Relaxed structures: R-3m KBiS2(10-11) on P-3m1 BaMg2P2(0001)

4 cells of KBiS2(10-11) on 7 of BaMg2P2(0001), with [01-1-1] along [1-100]; the film is strained by −1.5% and −4.9% in the plane and +1.7% along its normal. The learned potential PET-MAD placed the film on the substrate, for up to three pairs of terminations. DFT then relaxed up to 6 Å on each side of the interface, with the rest of the substrate held and the rest of the film rigid, and the same atoms of each slab alone.

The interface (21 Ba, 24 Bi, 24 K, 42 Mg, 42 P and 48 S atoms), relaxed in r2SCAN+rVV10:
201
Lattice="0 7.5345 0 -15.2251 -3.7672 0 0 0 57.6" pbc="T T F"
Mg -13.056 -2.51 7.03
Mg -10.881 1.257 7.03
Mg -6.531 1.257 7.03
Mg -2.181 1.257 7.03
Mg -8.706 5.025 7.03
Mg -4.356 5.025 7.03
Mg -0.006 5.025 7.03
P -10.879 -1.256 7.582
P -6.529 -1.256 7.582
P -13.054 2.511 7.582
P -8.704 2.511 7.582
P -4.354 2.511 7.582
P -0.004 2.512 7.582
P -2.179 6.279 7.582
Ba -13.049 0.003 9.763
Ba -8.699 0.003 9.763
Ba -4.349 0.003 9.763
Ba 0.001 0.003 9.763
Ba -10.874 3.77 9.763
Ba -6.524 3.77 9.763
Ba -2.174 3.77 9.763
P -13.05 -2.511 11.848
P -10.875 1.256 11.848
P -6.525 1.256 11.848
P -2.175 1.256 11.848
P -8.7 5.023 11.848
P -4.35 5.023 11.848
P 0 5.023 11.848
Mg -10.875 -1.256 12.607
Mg -6.525 -1.256 12.607
Mg -13.05 2.512 12.607
Mg -8.7 2.512 12.607
Mg -4.35 2.511 12.607
Mg 0 2.511 12.607
Mg -2.175 6.279 12.607
Mg -13.05 -2.511 14.464
Mg -10.875 1.256 14.464
Mg -6.525 1.256 14.464
Mg -2.175 1.256 14.464
Mg -8.7 5.023 14.464
Mg -4.35 5.023 14.464
Mg 0 5.023 14.464
P -10.875 -1.256 15.223
P -6.525 -1.256 15.223
P -13.05 2.512 15.223
P -8.7 2.512 15.223
P -4.35 2.511 15.223
P 0 2.511 15.223
P -2.175 6.279 15.223
Ba -13.05 0 17.325
Ba -8.7 0 17.325
Ba -4.35 0 17.325
Ba 0 0 17.325
Ba -10.875 3.767 17.325
Ba -6.525 3.767 17.325
Ba -2.175 3.767 17.325
P -13.05 -2.511 19.426
P -10.875 1.256 19.426
P -6.525 1.256 19.426
P -2.175 1.256 19.426
P -8.7 5.023 19.426
P -4.35 5.023 19.426
P 0 5.023 19.426
Mg -10.875 -1.256 20.185
Mg -6.525 -1.256 20.185
Mg -13.05 2.512 20.185
Mg -8.7 2.512 20.185
Mg -4.35 2.511 20.185
Mg 0 2.511 20.185
Mg -2.175 6.279 20.185
Mg -13.05 -2.511 22.043
Mg -10.875 1.256 22.043
Mg -6.525 1.256 22.043
Mg -2.175 1.256 22.043
Mg -8.7 5.023 22.043
Mg -4.35 5.023 22.043
Mg 0 5.023 22.043
P -10.875 -1.256 22.801
P -6.525 -1.256 22.801
P -13.05 2.512 22.801
P -8.7 2.512 22.801
P -4.35 2.511 22.801
P 0 2.511 22.801
P -2.175 6.279 22.801
Ba -4.31 -0.008 24.837
Ba -13.084 -0.032 24.906
Ba -8.739 -0.02 24.888
Ba -0.003 0.041 24.875
Ba -6.513 3.772 24.881
Ba -2.205 3.744 24.951
Ba -10.823 3.81 24.957
P -6.483 1.189 26.706
P -13.031 -2.555 27.049
P -10.88 1.275 26.982
P -2.147 1.333 27.05
P -0.084 5.022 27.027
P -8.731 5.022 27.24
P -4.378 5.008 27.209
Mg -6.571 -1.228 27.544
Mg -13.193 2.509 27.533
Mg -2.211 6.383 27.542
Mg -4.504 2.298 27.8
Mg -8.303 2.525 27.809
Mg -15.095 -1.273 27.881
Mg -10.978 -1.234 27.91
Bi -2.396 3.732 29.639
Bi -10.775 1.843 29.667
S -8.288 1.349 30.013
S -11.61 -0.438 30.264
S -4.114 1.885 30.264
S -0.143 2.683 30.371
K -8.998 -1.785 31.019
K -5.418 -0.789 31.028
K -13.024 -2.848 31.101
K -1.536 0.155 31.151
S -2.875 5.078 31.883
S -14.281 2.198 32.161
S -6.686 4.197 32.226
S -10.558 3.283 32.303
Bi -8.227 2.117 32.952
Bi -4.465 2.881 33
Bi -0.474 3.845 33.014
Bi -12.004 1.009 33.099
S -5.822 0.699 33.847
S -13.46 -1.215 33.936
S -9.62 -0.243 33.975
S -2.032 1.609 33.972
K -3.361 6.535 34.717
K -14.786 3.724 34.791
K -7.158 5.652 34.835
K -10.963 4.724 34.868
S -12.275 2.016 35.586
S -8.469 2.958 35.586
S -4.663 3.9 35.586
S -0.857 4.841 35.586
Bi -13.742 -0.142 36.554
Bi -9.936 0.8 36.554
Bi -6.129 1.742 36.554
Bi -2.323 2.684 36.554
S -15.211 -2.3 37.522
S -11.405 -1.358 37.522
S -7.598 -0.417 37.522
S -3.792 0.525 37.522
K -12.72 3.592 38.34
K -8.913 4.534 38.34
K -5.107 5.476 38.34
K -1.301 6.418 38.34
S -14.034 1.008 39.159
S -10.228 1.95 39.159
S -6.421 2.892 39.159
S -2.615 3.833 39.159
Bi -11.694 -0.207 40.127
Bi -7.888 0.734 40.127
Bi -4.082 1.676 40.127
Bi -0.275 2.618 40.127
S -13.163 -2.366 41.095
S -9.357 -1.424 41.095
S -5.55 -0.482 41.095
S -1.744 0.459 41.095
K -14.478 2.584 41.913
K -10.672 3.526 41.913
K -6.865 4.468 41.913
K -3.059 5.41 41.913
S -11.986 0.942 42.732
S -8.18 1.884 42.732
S -4.374 2.826 42.732
S -0.567 3.767 42.732
Bi -13.453 -1.215 43.7
Bi -9.646 -0.274 43.7
Bi -5.84 0.668 43.7
Bi -2.034 1.61 43.7
S -14.922 -3.374 44.668
S -11.115 -2.432 44.668
S -7.309 -1.49 44.668
S -3.503 -0.549 44.668
K -12.433 2.439 45.421
K -4.82 4.323 45.421
K -8.616 3.418 45.533
K -1.003 5.301 45.533
S -9.959 0.8 46.281
S -2.346 2.684 46.281
S -13.743 -0.152 46.461
S -6.13 1.732 46.461
Bi -15.173 -2.318 47.3
Bi -11.495 -1.464 47.321
Bi -7.561 -0.435 47.3
Bi -3.882 0.42 47.321
S -12.906 3.914 48.061
S -5.294 5.797 48.061
S -9.049 4.848 48.423
S -1.436 6.732 48.423
K -10.503 2.221 49.044
K -2.89 4.105 49.044
K -14.109 1.356 49.334
K -6.496 3.24 49.334
S -7.972 0.65 49.9
S -0.359 2.534 49.9
S -11.707 -0.46 49.974
S -4.094 1.423 49.974
Bi -9.424 -1.267 50.574
Bi -1.811 0.617 50.574

The strained slab of R-3m KBiS2(10-11) alone (24 Bi, 24 K and 48 S atoms), relaxed in r2SCAN+rVV10:
96
Lattice="0 7.5345 0 -15.2251 -3.7672 0 0 0 34.56" pbc="T T F"
Bi -10.156 1.774 6.854
Bi -2.543 3.658 6.855
S -7.871 0.963 7.447
S -0.258 2.846 7.447
S -11.609 -0.14 7.533
S -3.996 1.744 7.532
K -13.079 -2.749 8.06
K -5.467 -0.865 8.06
K -9.078 -1.71 8.382
K -1.466 0.174 8.382
S -10.536 3.204 8.986
S -2.924 5.087 8.986
S -14.286 2.245 9.353
S -6.673 4.128 9.353
Bi -12.028 0.951 10.124
Bi -8.085 1.977 10.102
Bi -4.415 2.835 10.124
Bi -0.473 3.86 10.102
S -13.451 -1.219 10.936
S -5.838 0.665 10.936
S -9.629 -0.284 11.137
S -2.017 1.599 11.137
K -10.969 4.635 11.87
K -3.356 6.519 11.87
K -14.759 3.728 11.986
K -7.146 5.612 11.986
S -12.275 2.01 12.74
S -8.469 2.951 12.74
S -4.663 3.893 12.74
S -0.856 4.835 12.74
Bi -13.742 -0.148 13.708
Bi -9.935 0.794 13.708
Bi -6.129 1.736 13.708
Bi -2.323 2.678 13.708
S -15.21 -2.306 14.676
S -11.404 -1.364 14.676
S -7.598 -0.423 14.676
S -3.792 0.519 14.676
K -12.719 3.586 15.494
K -8.913 4.528 15.494
K -5.107 5.47 15.494
K -1.3 6.411 15.494
S -14.034 1.002 16.313
S -10.227 1.944 16.313
S -6.421 2.885 16.313
S -2.615 3.827 16.313
Bi -11.694 -0.214 17.281
Bi -7.888 0.728 17.281
Bi -4.081 1.67 17.281
Bi -0.275 2.612 17.281
S -13.163 -2.372 18.249
S -9.356 -1.431 18.249
S -5.55 -0.489 18.249
S -1.744 0.453 18.249
K -14.478 2.578 19.067
K -10.671 3.52 19.067
K -6.865 4.462 19.067
K -3.059 5.403 19.067
S -11.986 0.936 19.886
S -8.18 1.878 19.886
S -4.373 2.819 19.886
S -0.567 3.761 19.886
Bi -13.452 -1.222 20.854
Bi -9.646 -0.28 20.854
Bi -5.84 0.662 20.854
Bi -2.034 1.604 20.854
S -14.921 -3.38 21.822
S -11.115 -2.438 21.822
S -7.309 -1.497 21.822
S -3.502 -0.555 21.822
K -12.432 2.433 22.574
K -4.82 4.316 22.574
K -8.615 3.411 22.686
K -1.003 5.295 22.686
S -9.959 0.794 23.435
S -2.346 2.678 23.435
S -13.743 -0.158 23.614
S -6.13 1.726 23.614
Bi -15.173 -2.325 24.454
Bi -11.494 -1.47 24.475
Bi -7.56 -0.441 24.454
Bi -3.882 0.414 24.475
S -12.906 3.908 25.215
S -5.293 5.791 25.215
S -9.048 4.842 25.577
S -1.436 6.726 25.577
K -10.502 2.215 26.198
K -2.89 4.099 26.198
K -14.108 1.35 26.488
K -6.496 3.233 26.488
S -11.706 -0.466 27.127
S -7.971 0.644 27.054
S -4.094 1.417 27.127
S -0.359 2.528 27.054
Bi -9.424 -1.273 27.727
Bi -1.811 0.61 27.727
